Relaxed structures: Fm-3m SnTe(111) on F-43m GaAs(111)A

6 cells of SnTe(111) on 8 of GaAs(111)A, with [11-2] along [10-1]; the film is strained by +2.9% and +2.9% in the plane and −3.5% along its normal. The learned potential PET-MAD placed the film on the substrate, for up to three pairs of terminations. DFT then relaxed up to 6 Å on each side of the interface, with the rest of the substrate held and the rest of the film rigid, and the same atoms of each slab alone.

The interface (56 As, 56 Ga, 42 Sn and 42 Te atoms), relaxed in r2SCAN+rVV10:
196
Lattice="7.9899 0 0 0 13.8389 0 0 0 61.44" pbc="T T F"
Ga 7.988 0.003 6.779
Ga 3.993 6.923 6.779
As 3.997 2.301 7.644
As 0.002 9.221 7.644
As 7.989 2.205 8.069
As 2.09 5.814 8.065
As 5.909 5.815 8.058
As 3.994 9.125 8.069
As 1.914 12.734 8.058
As 6.084 12.733 8.065
Ga 3.997 0.145 8.726
Ga 2.13 3.381 8.721
Ga 5.86 3.386 8.726
Ga 0.002 7.064 8.726
Ga 1.865 10.306 8.726
Ga 6.125 10.3 8.721
Ga 0.009 -0.001 9.287
Ga 4.004 6.918 9.287
As 1.994 3.462 11.251
As 5.996 3.461 11.255
As 0.001 6.913 11.253
As 2.001 10.381 11.255
As 5.989 10.381 11.251
As 3.996 13.832 11.253
As -0.001 -0.001 11.59
As 3.994 6.918 11.59
Ga 1.998 1.153 12.143
Ga 5.992 1.153 12.143
Ga 0 4.613 12.143
Ga 3.995 4.613 12.143
Ga 1.998 8.073 12.143
Ga 5.992 8.073 12.143
Ga 0 11.532 12.143
Ga 3.995 11.532 12.143
As 1.998 1.153 14.589
As 5.992 1.153 14.589
As 0 4.613 14.589
As 3.995 4.613 14.589
As 1.998 8.073 14.589
As 5.992 8.073 14.589
As 0 11.532 14.589
As 3.995 11.532 14.589
Ga 0 2.307 15.405
Ga 3.995 2.307 15.405
Ga 1.998 5.766 15.405
Ga 5.992 5.766 15.405
Ga 0 9.226 15.405
Ga 3.995 9.226 15.405
Ga 1.998 12.686 15.405
Ga 5.992 12.686 15.405
As 0 2.307 17.851
As 3.995 2.307 17.851
As 1.998 5.766 17.851
As 5.992 5.766 17.851
As 0 9.226 17.851
As 3.995 9.226 17.851
As 1.998 12.686 17.851
As 5.992 12.686 17.851
Ga 0 0 18.667
Ga 3.995 0 18.667
Ga 1.998 3.46 18.667
Ga 5.992 3.46 18.667
Ga 0 6.919 18.667
Ga 3.995 6.919 18.667
Ga 1.998 10.379 18.667
Ga 5.992 10.379 18.667
As 0 0 21.113
As 3.995 0 21.113
As 1.998 3.46 21.113
As 5.992 3.46 21.113
As 0 6.919 21.113
As 3.995 6.919 21.113
As 1.998 10.379 21.113
As 5.992 10.379 21.113
Ga 1.998 1.153 21.928
Ga 5.992 1.153 21.928
Ga 0 4.613 21.928
Ga 3.995 4.613 21.928
Ga 1.998 8.073 21.928
Ga 5.992 8.073 21.928
Ga 0 11.532 21.928
Ga 3.995 11.532 21.928
As 1.997 1.171 24.368
As 5.982 1.163 24.393
As 4.005 4.619 24.36
As 7.983 4.638 24.382
As 2.02 8.073 24.381
As 5.942 8.066 24.374
As 4.003 11.502 24.391
As 7.987 11.524 24.365
Ga 7.966 9.191 25.124
Ga 2.004 12.695 25.12
Ga 0.001 2.327 25.172
Ga 3.98 2.335 25.204
Ga 2.013 5.754 25.218
Ga 5.996 12.687 25.176
Ga 5.978 5.771 25.262
Ga 3.989 9.22 25.36
As 2.338 5.948 27.624
As 7.945 9.192 27.565
As 1.891 12.731 27.575
As 0.038 2.321 27.656
As 3.959 2.351 27.736
As 5.732 5.967 27.73
As 6.07 12.65 27.66
As 3.975 8.938 27.825
Ga 6.039 3.623 27.944
Ga 0.057 6.747 27.899
Ga 3.997 13.78 27.987
Ga 2.058 10.351 28.107
Ga 1.94 3.687 28.373
Ga 5.886 10.303 28.423
Sn 7.954 0.075 29.157
Sn 0.54 6.347 30.541
Sn 1.095 10.605 30.611
Te 1.856 3.884 31.162
Te 6.324 10.518 31.161
Te 6.021 1.464 31.723
Te 6.003 6.01 31.894
Te 2.172 12.915 31.922
Te 2.151 8.29 32
Sn 7.359 3.655 33.232
Sn 7.462 13.217 33.401
Sn 3.675 1.435 33.56
Sn 7.349 8.194 33.567
Sn 3.452 6.022 33.799
Sn 3.299 10.835 33.775
Te 4.72 13.019 35.341
Te 0.695 1.349 35.369
Te 4.749 3.687 35.352
Te 0.742 6.079 35.376
Te 4.72 8.235 35.388
Te 0.796 10.651 35.394
Sn 6.063 1.416 37.142
Sn 2.068 3.722 37.142
Sn 6.063 6.029 37.142
Sn 2.068 8.335 37.142
Sn 6.063 10.642 37.142
Sn 2.068 12.948 37.142
Te 3.4 1.416 38.906
Te 7.395 3.722 38.906
Te 3.4 6.029 38.906
Te 7.395 8.335 38.906
Te 3.4 10.642 38.906
Te 7.395 12.948 38.906
Sn 0.736 1.416 40.671
Sn 4.731 3.722 40.671
Sn 0.736 6.029 40.671
Sn 4.731 8.335 40.671
Sn 0.736 10.642 40.671
Sn 4.731 12.948 40.671
Te 6.063 1.416 42.435
Te 2.068 3.722 42.435
Te 6.063 6.029 42.435
Te 2.068 8.335 42.435
Te 6.063 10.642 42.435
Te 2.068 12.948 42.435
Sn 3.4 1.416 44.2
Sn 7.395 3.722 44.2
Sn 3.4 6.029 44.2
Sn 7.395 8.335 44.2
Sn 3.4 10.642 44.2
Sn 7.395 12.948 44.2
Te 0.736 1.416 45.964
Te 4.731 3.722 45.964
Te 0.736 6.029 45.964
Te 4.731 8.335 45.964
Te 0.736 10.642 45.964
Te 4.731 12.948 45.964
Sn 6.063 1.416 47.728
Sn 2.068 3.722 47.728
Sn 6.063 6.029 47.728
Sn 2.068 8.335 47.728
Sn 6.063 10.642 47.728
Sn 2.068 12.948 47.728
Te 3.457 1.417 49.539
Te 7.302 3.723 49.473
Te 3.457 6.03 49.539
Te 7.302 8.336 49.473
Te 3.457 10.643 49.539
Te 7.302 12.949 49.473
Sn 4.783 3.721 51.163
Sn 4.783 8.334 51.163
Sn 4.783 12.947 51.163
Sn 0.792 1.422 51.413
Sn 0.792 6.035 51.413
Sn 0.792 10.648 51.413
Te 6.161 1.42 53.112
Te 1.934 3.724 53.059
Te 6.161 6.033 53.112
Te 1.934 8.337 53.059
Te 6.161 10.646 53.112
Te 1.934 12.95 53.059
Sn 7.456 3.726 54.569
Sn 7.456 8.339 54.569
Sn 7.456 12.952 54.569

The strained slab of Fm-3m SnTe(111) alone (42 Sn and 42 Te atoms), relaxed in r2SCAN+rVV10:
84
Lattice="7.9899 0 0 0 13.8389 0 0 0 38.4" pbc="T T F"
Sn 0.68 1.415 7.132
Sn 0.679 6.028 7.132
Sn 0.68 10.641 7.131
Te 2.026 3.723 8.529
Te 2.026 8.335 8.529
Te 2.026 12.948 8.529
Te 6.175 1.415 8.567
Te 6.175 6.028 8.567
Te 6.176 10.641 8.567
Sn 7.353 3.723 10.21
Sn 7.354 8.335 10.21
Sn 7.354 12.949 10.21
Sn 3.341 1.411 10.524
Sn 3.341 6.024 10.524
Sn 3.341 10.637 10.524
Te 4.712 3.72 12.11
Te 4.712 8.333 12.11
Te 4.712 12.946 12.11
Te 0.807 1.413 12.163
Te 0.807 6.026 12.163
Te 0.808 10.639 12.162
Sn 6.068 1.412 13.911
Sn 2.073 3.719 13.911
Sn 6.068 6.025 13.911
Sn 2.073 8.332 13.911
Sn 6.068 10.638 13.911
Sn 2.073 12.944 13.911
Te 3.404 1.412 15.675
Te 7.399 3.719 15.675
Te 3.404 6.025 15.675
Te 7.399 8.332 15.675
Te 3.404 10.638 15.675
Te 7.399 12.944 15.675
Sn 0.741 1.412 17.439
Sn 4.736 3.719 17.439
Sn 0.741 6.025 17.439
Sn 4.736 8.332 17.439
Sn 0.741 10.638 17.439
Sn 4.736 12.944 17.439
Te 6.068 1.412 19.204
Te 2.073 3.719 19.204
Te 6.068 6.025 19.204
Te 2.073 8.332 19.204
Te 6.068 10.638 19.204
Te 2.073 12.944 19.204
Sn 3.404 1.412 20.968
Sn 7.399 3.719 20.968
Sn 3.404 6.025 20.968
Sn 7.399 8.332 20.968
Sn 3.404 10.638 20.968
Sn 7.399 12.944 20.968
Te 0.741 1.412 22.733
Te 4.736 3.719 22.733
Te 0.741 6.025 22.733
Te 4.736 8.332 22.733
Te 0.741 10.638 22.733
Te 4.736 12.944 22.733
Sn 6.068 1.412 24.497
Sn 2.073 3.719 24.497
Sn 6.068 6.025 24.497
Sn 2.073 8.332 24.497
Sn 6.068 10.638 24.497
Sn 2.073 12.944 24.497
Te 7.306 3.72 26.242
Te 7.306 8.332 26.242
Te 7.306 12.945 26.242
Te 3.461 1.413 26.307
Te 3.461 6.026 26.307
Te 3.461 10.639 26.307
Sn 4.787 3.717 27.932
Sn 4.787 8.33 27.932
Sn 4.787 12.943 27.932
Sn 0.797 1.418 28.182
Sn 0.797 6.031 28.182
Sn 0.797 10.644 28.182
Te 1.939 3.721 29.828
Te 1.939 8.334 29.828
Te 1.939 12.947 29.828
Te 6.166 1.417 29.881
Te 6.166 6.029 29.881
Te 6.166 10.642 29.881
Sn 7.46 3.722 31.338
Sn 7.46 8.335 31.338
Sn 7.46 12.948 31.338

The interface (56 As, 56 Ga, 42 Sn and 42 Te atoms), relaxed in r2SCAN+rVV10:
196
Lattice="7.9899 0 0 0 13.8389 0 0 0 61.44" pbc="T T F"
As 4.051 2.331 6.848
As 7.944 2.33 6.85
As 5.997 5.704 6.845
As 3.949 9.249 6.85
As 0.056 9.25 6.848
As 2.002 12.624 6.845
Ga 0.418 0.232 7.946
Ga 3.59 0.231 7.943
Ga 2.004 2.982 7.943
Ga 5.997 3.459 7.925
Ga 4.413 7.151 7.946
Ga 7.585 7.151 7.943
Ga 5.999 9.901 7.943
Ga 2.002 10.379 7.925
As 2 3.481 10.353
As 5.994 3.458 10.378
As 0.018 6.909 10.356
As 3.98 6.908 10.356
As 1.999 10.378 10.378
As 5.995 10.4 10.353
As 4.013 13.829 10.356
As 7.974 13.827 10.356
Ga 1.998 1.155 11.18
Ga 5.993 1.17 11.176
Ga 4.011 4.605 11.177
Ga 7.975 4.605 11.176
Ga 1.998 8.089 11.176
Ga 5.993 8.075 11.18
Ga 0.016 11.524 11.177
Ga 3.98 11.525 11.176
As 1.998 1.153 13.634
As 5.992 1.153 13.634
As 0 4.613 13.634
As 3.995 4.613 13.634
As 1.998 8.073 13.634
As 5.992 8.073 13.634
As 0 11.532 13.634
As 3.995 11.532 13.634
Ga 0 2.307 14.45
Ga 3.995 2.307 14.45
Ga 1.998 5.766 14.45
Ga 5.992 5.766 14.45
Ga 0 9.226 14.45
Ga 3.995 9.226 14.45
Ga 1.998 12.686 14.45
Ga 5.992 12.686 14.45
As 0 2.307 16.896
As 3.995 2.307 16.896
As 1.998 5.766 16.896
As 5.992 5.766 16.896
As 0 9.226 16.896
As 3.995 9.226 16.896
As 1.998 12.686 16.896
As 5.992 12.686 16.896
Ga 0 0 17.711
Ga 3.995 0 17.711
Ga 1.998 3.46 17.711
Ga 5.992 3.46 17.711
Ga 0 6.919 17.711
Ga 3.995 6.919 17.711
Ga 1.998 10.379 17.711
Ga 5.992 10.379 17.711
As 0 0 20.158
As 3.995 0 20.158
As 1.998 3.46 20.158
As 5.992 3.46 20.158
As 0 6.919 20.158
As 3.995 6.919 20.158
As 1.998 10.379 20.158
As 5.992 10.379 20.158
Ga 1.998 1.153 20.973
Ga 5.992 1.153 20.973
Ga 0 4.613 20.973
Ga 3.995 4.613 20.973
Ga 1.998 8.073 20.973
Ga 5.992 8.073 20.973
Ga 0 11.532 20.973
Ga 3.995 11.532 20.973
As 1.998 1.153 23.42
As 5.992 1.153 23.42
As 0 4.613 23.42
As 3.995 4.613 23.42
As 1.998 8.073 23.42
As 5.992 8.073 23.42
As 0 11.532 23.42
As 3.995 11.532 23.42
Ga 1.998 5.751 24.042
Ga 0.001 2.305 24.23
Ga 3.985 2.313 24.234
Ga 1.999 12.682 24.226
Ga 3.995 9.226 24.253
Ga 7.989 9.226 24.262
Ga 5.994 12.688 24.265
Ga 5.99 5.796 24.352
As 1.973 5.701 26.379
As 2.007 12.718 26.648
As 3.926 2.324 26.725
As 7.943 2.294 26.718
As 0.1 9.246 26.738
As 3.854 9.256 26.719
As 6.026 12.712 26.775
As 5.973 5.958 26.975
Ga 5.94 3.572 27.135
Ga 5.973 10.303 27.085
Ga 3.99 0.001 27.547
Ga 1.906 3.542 27.47
Ga 0.066 0.014 27.635
Ga 0.269 6.937 27.609
Ga 3.683 6.95 27.584
Ga 1.957 10.541 27.835
As 2.007 7.043 29.467
As 0.716 13.183 29.896
Sn 1.812 4.41 30.008
Sn 3.2 0.283 30.077
Sn 2.479 9.689 30.416
Te 3.717 2.784 31.442
Te 7.741 4.905 31.818
Te 7.91 9.746 31.787
Te 7.659 0.583 31.936
Te 3.962 12.136 31.901
Te 4.074 7.262 32.063
Sn 1.284 7.431 33.401
Sn 1.065 12.026 33.504
Sn 1.124 2.805 33.553
Sn 5.171 9.441 33.698
Sn 5.101 0.318 33.844
Sn 5.115 5.182 33.844
Te 6.543 7.378 35.441
Te 2.56 9.664 35.405
Te 2.576 0.477 35.489
Te 6.622 2.753 35.475
Te 2.569 5.066 35.469
Te 6.523 12.038 35.452
Sn 7.868 0.457 37.212
Sn 3.873 2.763 37.212
Sn 7.868 5.07 37.212
Sn 3.873 7.376 37.212
Sn 7.868 9.683 37.212
Sn 3.873 11.989 37.212
Te 5.204 0.457 38.977
Te 1.21 2.763 38.977
Te 5.204 5.07 38.977
Te 1.21 7.376 38.977
Te 5.204 9.683 38.977
Te 1.21 11.989 38.977
Sn 2.541 0.457 40.741
Sn 6.536 2.763 40.741
Sn 2.541 5.07 40.741
Sn 6.536 7.376 40.741
Sn 2.541 9.683 40.741
Sn 6.536 11.989 40.741
Te 7.868 0.457 42.506
Te 3.873 2.763 42.506
Te 7.868 5.07 42.506
Te 3.873 7.376 42.506
Te 7.868 9.683 42.506
Te 3.873 11.989 42.506
Sn 5.204 0.457 44.27
Sn 1.21 2.763 44.27
Sn 5.204 5.07 44.27
Sn 1.21 7.376 44.27
Sn 5.204 9.683 44.27
Sn 1.21 11.989 44.27
Te 2.541 0.457 46.034
Te 6.536 2.763 46.034
Te 2.541 5.07 46.034
Te 6.536 7.376 46.034
Te 2.541 9.683 46.034
Te 6.536 11.989 46.034
Sn 7.868 0.457 47.799
Sn 3.873 2.763 47.799
Sn 7.868 5.07 47.799
Sn 3.873 7.376 47.799
Sn 7.868 9.683 47.799
Sn 3.873 11.989 47.799
Te 1.116 2.764 49.544
Te 1.116 7.377 49.544
Te 1.116 11.99 49.544
Te 5.261 0.458 49.609
Te 5.261 5.071 49.609
Te 5.261 9.684 49.609
Sn 6.587 2.762 51.234
Sn 6.587 7.375 51.234
Sn 6.587 11.988 51.234
Sn 2.597 0.463 51.484
Sn 2.597 5.076 51.484
Sn 2.597 9.689 51.484
Te 3.739 2.765 53.13
Te 3.739 7.378 53.13
Te 3.739 11.991 53.13
Te 7.966 0.461 53.182
Te 7.966 5.074 53.182
Te 7.966 9.687 53.182
Sn 1.27 2.767 54.639
Sn 1.27 7.38 54.639
Sn 1.27 11.993 54.639
